Relaxed point defects in BaRh2Se4 (Pmmn)

Each is one defect in a periodic cell, named by the atoms that it adds and removes. Nearby atoms may have rearranged, and its site needn't be the most stable one. Unless it was free, the lattice is the bulk crystal's, which may come from another functional.

Ba in place of one Se atom (Ba9Rh16Se31, charge -2), loosely relaxed in r2SCAN+rVV10:
56
Lattice="-7.5056 0 6.529 -7.5056 0 -6.529 0 -14.358 0" pbc="T T T"
Se -7.426 -13.229 -4.385
Se -7.47 -8.429 -4.395
Ba -9.352 -3.554 -3.375
Rh -9.364 -7.201 -3.325
Rh -5.634 -7.158 -3.257
Rh -9.341 -0.067 -3.28
Rh -5.636 -14.236 -2.994
Ba -5.635 -10.928 -3.002
Se -11.233 -5.998 -2.237
Se -7.505 -5.919 -2.176
Se -3.762 -5.922 -2.176
Se -7.484 -1.274 -2.059
Se -3.791 -1.278 -2.061
Se -11.224 -1.247 -2.135
Ba -13.144 -3.675 -1.465
Se -9.08 -12.878 -1.332
Se -2.197 -12.876 -1.334
Se -9.39 -8.458 -1.144
Se -1.875 -8.462 -1.144
Se -5.634 -8.418 -1.078
Se -13.137 -8.476 -1.025
Se -13.144 -13.163 -0.911
Ba -5.638 -3.553 -0.806
Se -5.638 -12.766 -0.478
Rh -11.261 -7.165 -0.034
Rh -7.512 -7.187 -0.012
Rh -3.756 -7.19 -0.013
Rh -11.22 -0.037 -0.022
Rh -0.059 -0.036 -0.025
Rh -7.492 -14.301 0.109
Rh -3.783 -14.304 0.103
Ba -9.47 -10.935 0.929
Ba -1.799 -10.939 0.93
Se -9.39 -5.914 1.019
Se -1.878 -5.917 1.017
Se -9.389 -1.341 1.004
Se -1.888 -1.336 1
Se -13.14 -5.783 1.08
Se -5.633 -5.956 1.174
Se -5.637 -1.269 1.269
Ba -13.146 -1.784 1.543
Se -11.352 -13.23 2.143
Se -7.54 -8.492 2.136
Se -3.726 -8.491 2.139
Se -11.303 -8.427 2.136
Se -7.581 -13.147 2.283
Se -3.697 -13.148 2.281
Rh -9.406 -7.201 3.204
Ba -9.418 -3.555 3.159
Rh -5.634 -7.268 3.273
Rh -9.443 -0.068 3.25
Rh -5.639 -14.335 3.381
Ba -5.636 -10.863 3.399
Se -7.54 -5.998 4.293
Se -7.556 -1.251 4.394
Rh -7.512 -7.167 6.494

Ba in place of one Se atom (Ba9Rh16Se31, charge +3, atomic moments summing to 0.7 μB), loosely relaxed in r2SCAN+rVV10:
56
Lattice="-7.5056 0 6.529 -7.5056 0 -6.529 0 -14.358 0" pbc="T T T"
Ba -7.54 -10.852 -6.377
Se -7.579 -8.38 -4.406
Ba -9.44 -3.648 -3.405
Rh -9.408 -0.097 -3.382
Rh -5.782 -14.344 -3.285
Rh -9.443 -7.162 -3.329
Rh -5.709 -7.248 -3.233
Ba -7.718 -10.764 -2.374
Se -3.89 -1.198 -2.264
Se -11.351 -5.993 -2.195
Se -7.56 -5.96 -2.151
Se -3.81 -6.004 -2.207
Se -7.57 -1.257 -2.198
Se -11.312 -1.209 -2.222
Ba -3.751 -10.787 -1.962
Se -9.491 -13.123 -1.238
Se -9.516 -8.47 -1.181
Se -13.2 -13.105 -1.082
Se -5.777 -13.07 -1.087
Se -1.897 -13.147 -1.071
Se -13.187 -8.517 -1.095
Se -1.851 -8.473 -1.105
Se -5.733 -8.531 -1.043
Ba -13.237 -3.642 -0.935
Ba -5.664 -3.648 -0.917
Rh -3.842 -0.031 -0.069
Rh -7.614 -14.347 -0.024
Rh -7.594 -7.271 -0.009
Rh -11.347 -7.24 -0.003
Rh -3.803 -7.248 -0.034
Rh -0.053 -0.102 -0.015
Rh -11.351 -0.009 -0.038
Ba -9.596 -10.81 0.956
Se -9.458 -6.018 1.022
Se -1.949 -5.939 0.969
Se -1.953 -1.296 0.968
Se -9.478 -1.226 1.02
Se -5.693 -6.04 1.12
Se -13.213 -1.24 1.146
Se -5.729 -1.225 1.113
Se -13.17 -5.964 1.162
Se -3.693 -13.164 2.058
Se -11.454 -13.074 2.137
Se -7.59 -13.083 2.146
Se -7.579 -8.538 2.145
Se -3.707 -8.459 2.097
Se -11.393 -8.508 2.169
Ba -5.477 -10.804 3.12
Ba -9.485 -3.639 3.083
Rh -9.487 -14.337 3.217
Rh -5.673 -14.332 3.24
Rh -9.451 -7.272 3.209
Rh -5.667 -7.292 3.23
Se -7.555 -5.999 4.278
Se -7.579 -1.191 4.292
Rh -7.528 -7.177 6.491

Ba in place of one Se atom (Ba9Rh16Se31, charge +1, atomic moments summing to 0.9 μB), loosely relaxed in r2SCAN+rVV10:
56
Lattice="-7.5056 0 6.529 -7.5056 0 -6.529 0 -14.358 0" pbc="T T T"
Ba -7.546 -10.927 -6.361
Se -7.581 -8.417 -4.383
Ba -9.464 -3.582 -3.386
Rh -9.398 -0.055 -3.418
Rh -5.779 -14.263 -3.289
Rh -9.439 -7.157 -3.327
Rh -5.702 -7.253 -3.242
Ba -7.743 -11.048 -2.484
Se -11.35 -5.983 -2.178
Se -3.811 -6 -2.209
Se -7.549 -5.942 -2.165
Se -11.389 -1.292 -2.177
Se -3.813 -1.266 -2.231
Se -7.567 -1.218 -2.236
Ba -3.778 -10.821 -1.97
Se -9.554 -13.148 -1.219
Se -9.462 -8.497 -1.199
Se -13.189 -13.09 -1.097
Se -1.911 -13.133 -1.083
Se -13.186 -8.535 -1.099
Se -5.756 -8.544 -1.057
Se -1.856 -8.491 -1.097
Se -5.759 -13.06 -1.044
Ba -5.656 -3.558 -0.963
Ba -13.286 -3.559 -0.883
Rh -3.838 -0.027 -0.056
Rh -7.624 -14.338 -0.028
Rh -11.329 -7.266 -0.011
Rh -7.585 -7.25 -0.014
Rh -3.807 -7.247 -0.036
Rh -0.06 -0.062 -0.001
Rh -11.374 -0.015 -0.016
Ba -9.556 -10.835 0.926
Se -9.463 -6.013 1.025
Se -1.941 -5.932 0.977
Se -1.929 -1.273 0.974
Se -9.489 -1.227 1.02
Se -13.156 -5.984 1.144
Se -5.683 -6.011 1.107
Se -5.727 -1.217 1.115
Se -13.261 -1.196 1.191
Se -7.588 -13.065 2.147
Se -3.7 -13.136 2.059
Se -11.439 -13.043 2.141
Se -7.569 -8.526 2.138
Se -3.709 -8.453 2.103
Se -11.378 -8.525 2.168
Ba -5.481 -10.82 3.116
Ba -9.446 -3.608 3.098
Rh -9.488 -14.316 3.209
Rh -5.67 -14.317 3.232
Rh -9.446 -7.27 3.216
Rh -5.662 -7.281 3.23
Se -7.549 -6 4.296
Se -7.581 -1.21 4.28
Rh -7.526 -7.2 6.503

Ba in place of one Se atom (Ba9Rh16Se31, charge -1, atomic moments summing to 0.8 μB), loosely relaxed in r2SCAN+rVV10:
56
Lattice="-7.5056 0 6.529 -7.5056 0 -6.529 0 -14.358 0" pbc="T T T"
Se -7.447 -13.195 -4.375
Se -7.465 -8.426 -4.399
Rh -9.356 -7.203 -3.33
Rh -5.632 -7.155 -3.268
Ba -9.391 -3.57 -3.333
Rh -9.338 -0.059 -3.269
Rh -5.655 -14.239 -3.012
Ba -5.695 -10.903 -2.989
Se -11.224 -6.025 -2.241
Se -7.502 -5.92 -2.183
Se -3.765 -5.912 -2.183
Se -7.482 -1.266 -2.051
Se -3.811 -1.318 -2.091
Se -11.241 -1.223 -2.126
Ba -13.113 -3.752 -1.471
Se -9.046 -12.835 -1.365
Se -2.057 -13.066 -1.206
Se -9.385 -8.453 -1.15
Se -1.883 -8.453 -1.158
Se -5.631 -8.401 -1.077
Se -13.14 -13.084 -0.953
Se -13.141 -8.484 -1.026
Ba -5.641 -3.581 -0.778
Se -5.597 -12.79 -0.463
Rh -11.264 -7.172 -0.032
Rh -7.514 -7.175 -0.014
Rh -3.754 -7.174 -0.014
Rh -11.315 -0.043 0.011
Rh -7.503 -14.295 0.103
Rh -3.778 -0.004 0.109
Ba -9.503 -10.914 0.911
Ba -1.806 -10.877 0.932
Se -9.398 -5.911 1.01
Se -1.873 -5.909 1.016
Se -1.828 -1.36 1.022
Se -9.438 -1.296 0.992
Se -13.141 -5.786 1.077
Se -5.634 -5.952 1.183
Se -5.673 -1.275 1.269
Ba -13.126 -1.866 1.591
Se -7.552 -8.475 2.127
Se -3.726 -8.473 2.129
Se -11.308 -8.431 2.138
Se -11.356 -13.219 2.185
Se -3.69 -13.166 2.25
Se -7.597 -13.138 2.273
Rh -9.419 -7.195 3.196
Ba -9.365 -3.565 3.156
Ba -5.629 -10.836 3.339
Rh -5.636 -7.271 3.272
Rh -9.447 -0.08 3.26
Rh -5.634 -14.313 3.358
Se -7.544 -6.014 4.29
Se -7.509 -1.266 4.39
Rh -7.568 -14.272 6.47
Rh -7.512 -7.167 6.494

Rh in place of one Se atom (Ba8Rh17Se31, charge +1, atomic moments summing to 2 μB), relaxed in r2SCAN+rVV10:
56
Lattice="-7.5056 0 6.529 -7.5056 0 -6.529 0 -14.358 0" pbc="T T T"
Rh -7.508 -7.175 -6.524
Rh -7.511 -0.027 -6.511
Se -7.531 -13.128 -4.361
Se -7.522 -8.423 -4.356
Ba -9.392 -3.624 -3.377
Rh -9.382 -7.146 -3.304
Rh -9.396 -0.043 -3.302
Rh -5.628 -14.293 -3.238
Rh -5.63 -7.225 -3.215
Ba -5.634 -10.734 -3.141
Se -11.271 -5.946 -2.17
Se -7.492 -5.946 -2.165
Se -3.769 -5.947 -2.165
Se -11.291 -1.263 -2.154
Se -7.485 -1.26 -2.2
Se -3.774 -1.256 -2.199
Se -9.379 -13.091 -1.199
Se -1.876 -13.094 -1.194
Se -9.388 -8.425 -1.177
Se -1.873 -8.425 -1.176
Se -13.138 -13.1 -0.997
Se -5.632 -13.071 -0.987
Se -13.136 -8.46 -0.994
Se -5.628 -8.471 -0.993
Ba -13.141 -3.701 -0.919
Ba -5.629 -3.631 -0.881
Rh -7.502 -14.346 -0.019
Rh -3.759 -14.344 -0.019
Rh -11.259 -7.176 0.005
Rh -7.507 -7.187 0.005
Rh -3.752 -7.186 0.005
Rh -11.256 -0.014 0.022
Ba -9.37 -10.722 0.892
Ba -1.891 -10.722 0.894
Se -9.381 -5.9 1.005
Se -1.88 -5.897 1.006
Se -9.371 -1.291 1.013
Se -1.895 -1.295 1.011
Rh -13.134 -1.073 1.109
Se -13.136 -5.936 1.202
Se -5.631 -5.94 1.182
Se -5.631 -1.24 1.164
Se -11.234 -13.121 2.172
Se -7.518 -13.123 2.163
Se -3.742 -13.127 2.167
Se -11.246 -8.424 2.174
Se -7.519 -8.423 2.176
Se -3.741 -8.421 2.177
Ba -9.378 -3.625 3.147
Rh -9.386 -7.147 3.225
Rh -9.371 -0.041 3.227
Rh -5.633 -14.327 3.3
Rh -5.63 -7.22 3.31
Ba -5.628 -10.747 3.393
Se -7.497 -5.946 4.357
Se -7.479 -1.266 4.368

Rh in place of one Se atom (Ba8Rh17Se31, charge +3), loosely relaxed in r2SCAN+rVV10:
56
Lattice="-7.5056 0 6.529 -7.5056 0 -6.529 0 -14.358 0" pbc="T T T"
Rh -7.5 -7.174 -6.519
Se -7.527 -13.1 -4.369
Se -7.51 -8.418 -4.357
Ba -9.38 -3.594 -3.374
Rh -5.633 -14.299 -3.272
Rh -9.372 -7.126 -3.325
Rh -9.39 -0.037 -3.328
Rh -5.629 -7.221 -3.202
Ba -5.626 -10.778 -3.103
Se -11.258 -5.952 -2.169
Se -7.49 -5.937 -2.162
Se -3.768 -5.936 -2.168
Se -11.275 -1.229 -2.173
Se -7.474 -1.203 -2.187
Se -3.783 -1.193 -2.182
Se -9.366 -13.133 -1.174
Se -1.875 -13.136 -1.172
Se -9.379 -8.396 -1.187
Se -1.884 -8.392 -1.183
Rh -5.626 -13.267 -1.048
Se -13.132 -13.074 -1.002
Se -13.136 -8.46 -0.998
Se -5.63 -8.456 -0.978
Ba -13.135 -3.64 -0.924
Ba -5.628 -3.598 -0.889
Rh -11.264 -7.169 0.002
Rh -7.508 -7.163 0.006
Rh -3.755 -7.156 0.001
Rh -7.503 -0.056 0.013
Rh -14.987 -0.037 0.004
Rh -11.269 -0.017 0.011
Rh -3.747 -0.044 0.015
Ba -9.391 -10.74 0.878
Ba -1.868 -10.741 0.874
Se -9.389 -5.886 0.998
Se -1.869 -5.885 0.998
Se -9.427 -1.281 1.007
Se -1.832 -1.279 1.007
Se -13.122 -1.288 1.136
Se -13.135 -5.953 1.192
Se -5.632 -5.94 1.189
Se -5.624 -1.216 1.165
Se -7.493 -13.104 2.144
Se -11.23 -13.093 2.171
Se -3.758 -13.103 2.151
Se -11.256 -8.411 2.169
Se -7.521 -8.401 2.171
Se -3.739 -8.396 2.167
Rh -9.392 -7.126 3.204
Ba -9.389 -3.593 3.152
Rh -9.368 -0.042 3.202
Rh -5.625 -14.331 3.307
Rh -5.628 -7.208 3.325
Ba -5.627 -10.755 3.397
Se -7.484 -1.24 4.344
Se -7.505 -5.954 4.365

Rh in place of one Se atom (Ba8Rh17Se31, charge -1), loosely relaxed in r2SCAN+rVV10:
56
Lattice="-7.5056 0 6.529 -7.5056 0 -6.529 0 -14.358 0" pbc="T T T"
Rh -7.522 -13.165 -4.382
Se -7.529 -8.387 -4.358
Ba -9.401 -3.56 -3.37
Rh -9.394 -7.127 -3.301
Rh -9.374 -0.038 -3.297
Rh -5.621 -14.324 -3.219
Ba -5.733 -10.825 -3.184
Rh -5.638 -7.201 -3.227
Se -11.295 -5.926 -2.162
Se -7.5 -5.918 -2.163
Se -3.765 -5.935 -2.17
Se -7.481 -1.2 -2.201
Se -11.305 -1.273 -2.131
Se -3.714 -1.286 -2.141
Se -9.351 -13.079 -1.19
Se -1.859 -13.118 -1.173
Se -9.391 -8.438 -1.18
Se -1.881 -8.445 -1.148
Se -13.137 -13.054 -0.992
Se -5.608 -13.074 -0.997
Se -13.151 -8.462 -1.012
Se -5.634 -8.469 -1.029
Ba -5.629 -3.553 -0.914
Ba -13.188 -3.544 -0.875
Rh -7.491 -14.354 -0.002
Rh -11.246 -14.335 0
Rh -11.269 -7.191 0.002
Rh -7.51 -7.19 -0.007
Rh -3.759 -7.18 -0.005
Rh -0.011 -7.164 -0.002
Rh -3.736 -0.009 0.007
Ba -9.4 -10.783 0.906
Ba -1.769 -10.838 0.956
Se -9.393 -5.918 1.011
Se -1.891 -5.879 1.008
Se -9.381 -1.277 0.988
Se -1.831 -1.25 1.034
Se -13.132 -5.916 1.167
Se -5.639 -5.93 1.158
Se -13.15 -1.197 1.191
Se -5.617 -1.249 1.177
Se -11.243 -13.098 2.185
Se -7.517 -13.102 2.169
Se -3.722 -13.108 2.18
Se -11.27 -8.44 2.177
Se -7.521 -8.439 2.164
Se -3.728 -8.429 2.16
Ba -9.385 -3.589 3.116
Rh -9.391 -7.166 3.233
Rh -9.378 -0.04 3.223
Rh -5.624 -14.325 3.31
Rh -5.631 -7.22 3.293
Ba -5.613 -10.781 3.377
Se -7.499 -5.941 4.345
Se -7.491 -1.284 4.287
Rh -7.493 -0.019 6.516

Rh in place of one Se atom (Ba8Rh17Se31, charge -3), loosely relaxed in r2SCAN+rVV10:
56
Lattice="-7.5056 0 6.529 -7.5056 0 -6.529 0 -14.358 0" pbc="T T T"
Rh -7.514 -7.224 -6.49
Rh -6.832 -1.632 -4.823
Se -7.412 -13.162 -4.494
Se -7.532 -8.467 -4.309
Rh -9.343 -14.32 -3.365
Ba -9.41 -3.574 -3.377
Rh -9.408 -7.169 -3.25
Rh -5.638 -7.223 -3.199
Rh -5.637 -0.025 -3.21
Ba -5.705 -10.869 -3.063
Se -7.545 -1.272 -2.205
Se -3.762 -1.319 -2.211
Se -11.203 -1.148 -2.208
Se -11.324 -5.945 -2.109
Se -7.513 -5.942 -2.138
Se -3.766 -5.924 -2.143
Se -8.923 -12.71 -1.499
Se -1.99 -13.039 -1.339
Se -9.386 -8.458 -1.112
Se -1.888 -8.451 -1.13
Se -13.125 -13.15 -0.998
Se -13.142 -8.516 -0.985
Se -5.641 -8.47 -0.977
Ba -5.664 -3.542 -0.955
Se -5.585 -12.999 -0.875
Ba -12.925 -3.062 -0.273
Rh -3.739 -0.015 -0.064
Rh -7.479 -14.313 -0.047
Rh -11.274 -7.223 0.04
Rh -7.518 -7.185 0.034
Rh -3.761 -7.19 0.033
Rh -11.375 -0.142 0.009
Ba -9.499 -10.951 0.883
Ba -1.821 -10.899 0.881
Se -9.395 -1.317 0.899
Se -9.413 -5.91 1.05
Se -1.837 -1.376 1.004
Se -1.88 -5.93 1.053
Se -5.63 -1.269 1.145
Se -13.147 -5.961 1.176
Se -5.636 -5.925 1.202
Se -11.348 -13.273 2.102
Se -3.722 -13.099 2.116
Se -7.546 -13.119 2.16
Se -11.251 -8.468 2.229
Se -7.556 -8.469 2.191
Se -3.734 -8.473 2.192
Ba -9.275 -3.566 3.153
Rh -9.402 -0.078 3.153
Rh -5.607 -14.308 3.263
Rh -5.641 -7.255 3.333
Rh -9.377 -7.154 3.275
Ba -5.638 -10.835 3.388
Se -7.445 -1.279 4.306
Se -7.448 -5.937 4.428
Rh -7.592 -14.302 6.414

Rh in place of one Se atom (Ba8Rh17Se31, charge -2, atomic moments summing to 0.8 μB), loosely relaxed in r2SCAN+rVV10:
56
Lattice="-7.5056 0 6.529 -7.5056 0 -6.529 0 -14.358 0" pbc="T T T"
Rh -7.496 -7.23 -6.519
Rh -6.895 -1.641 -4.747
Se -7.457 -13.131 -4.401
Se -7.512 -8.46 -4.329
Ba -9.455 -3.603 -3.394
Rh -9.398 -7.162 -3.276
Rh -9.38 -0.019 -3.329
Rh -5.635 -14.327 -3.184
Rh -5.623 -7.216 -3.22
Ba -5.607 -10.828 -3.099
Se -7.499 -5.938 -2.164
Se -3.746 -5.922 -2.168
Se -7.527 -1.321 -2.243
Se -3.761 -1.288 -2.197
Se -11.271 -1.223 -2.217
Se -11.317 -5.95 -2.125
Se -1.975 -13.025 -1.312
Se -9.272 -13.055 -1.245
Se -9.361 -8.465 -1.158
Se -1.87 -8.452 -1.162
Se -13.147 -13.102 -0.995
Se -13.12 -8.519 -1.01
Se -5.622 -8.467 -1.003
Se -5.636 -13.025 -0.914
Ba -5.638 -3.566 -0.934
Ba -13.034 -3.105 -0.262
Rh -3.751 -14.346 -0.054
Rh -0.079 -14.262 -0.065
Rh -11.263 -14.341 -0.045
Rh -11.243 -7.235 0.011
Rh -7.497 -7.188 0.003
Rh -3.743 -7.191 0.002
Rh -7.49 -0.027 -0.019
Ba -1.823 -10.853 0.871
Ba -9.454 -10.847 0.9
Se -9.386 -5.913 1.024
Se -1.86 -5.935 1.021
Se -9.403 -1.342 0.958
Se -1.833 -1.335 0.997
Se -13.118 -5.982 1.14
Se -5.619 -5.932 1.179
Se -5.603 -1.27 1.156
Se -11.33 -13.23 2.121
Se -7.544 -13.131 2.145
Se -3.728 -13.099 2.141
Se -7.53 -8.456 2.167
Se -3.72 -8.461 2.165
Se -11.23 -8.447 2.212
Ba -9.261 -3.583 3.176
Rh -9.401 -0.058 3.18
Rh -5.629 -14.306 3.278
Rh -5.619 -7.253 3.309
Rh -9.347 -7.145 3.255
Ba -5.636 -10.813 3.357
Se -7.475 -1.237 4.348
Se -7.421 -5.937 4.408

Rh in place of one Ba atom (Ba7Rh17Se32, charge +1), loosely relaxed in r2SCAN+rVV10:
56
Lattice="-7.5056 0 6.529 -7.5056 0 -6.529 0 -14.358 0" pbc="T T T"
Rh -7.48 -14.298 -6.493
Se -7.506 -8.518 -4.413
Se -7.46 -12.753 -4.037
Ba -9.325 -3.613 -3.488
Rh -9.42 -7.239 -3.383
Rh -5.651 -7.36 -3.281
Rh -9.351 -14.236 -3.233
Rh -5.617 -14.155 -3.152
Rh -6.214 -11.216 -2.486
Se -11.282 -5.924 -2.275
Se -7.522 -6.085 -2.207
Se -3.808 -6.057 -2.195
Se -11.221 -1.244 -2.183
Se -3.784 -1.156 -2.094
Se -7.498 -1.137 -2.135
Se -5.84 -8.981 -1.372
Se -1.843 -8.509 -1.276
Se -1.808 -13.038 -1.165
Se -9.5 -8.481 -1.228
Se -9.459 -13.096 -1.069
Se -5.712 -12.912 -0.974
Se -13.137 -8.394 -1.024
Se -13.086 -13.087 -0.942
Ba -5.701 -3.601 -0.877
Ba -13.053 -3.577 -0.849
Rh -7.522 -7.428 -0.095
Rh -3.791 -7.396 -0.096
Rh -7.529 -14.243 0.035
Rh -3.696 -14.175 0.044
Rh -0.049 -7.209 -0.041
Rh -11.263 -7.141 -0.042
Rh -11.26 -0.033 0.073
Ba -1.873 -10.736 0.91
Se -2.006 -6.05 0.928
Se -9.284 -5.964 0.935
Ba -9.441 -10.738 0.965
Se -5.651 -6.134 1.007
Se -9.343 -1.277 1.066
Se -5.589 -1.137 1.147
Se -1.877 -1.108 1.061
Se -13.179 -5.93 1.195
Se -13.185 -1.209 1.287
Se -3.811 -8.53 2.135
Se -11.27 -8.445 2.093
Se -11.216 -13.09 2.214
Se -7.525 -13.087 2.242
Se -3.749 -13.009 2.249
Se -7.522 -8.499 2.158
Rh -9.391 -7.181 3.149
Rh -5.648 -7.245 3.243
Ba -9.436 -3.624 3.164
Rh -5.616 -14.3 3.347
Rh -9.364 -0.032 3.275
Ba -5.681 -10.77 3.491
Se -7.484 -5.924 4.316
Se -7.47 -1.201 4.461
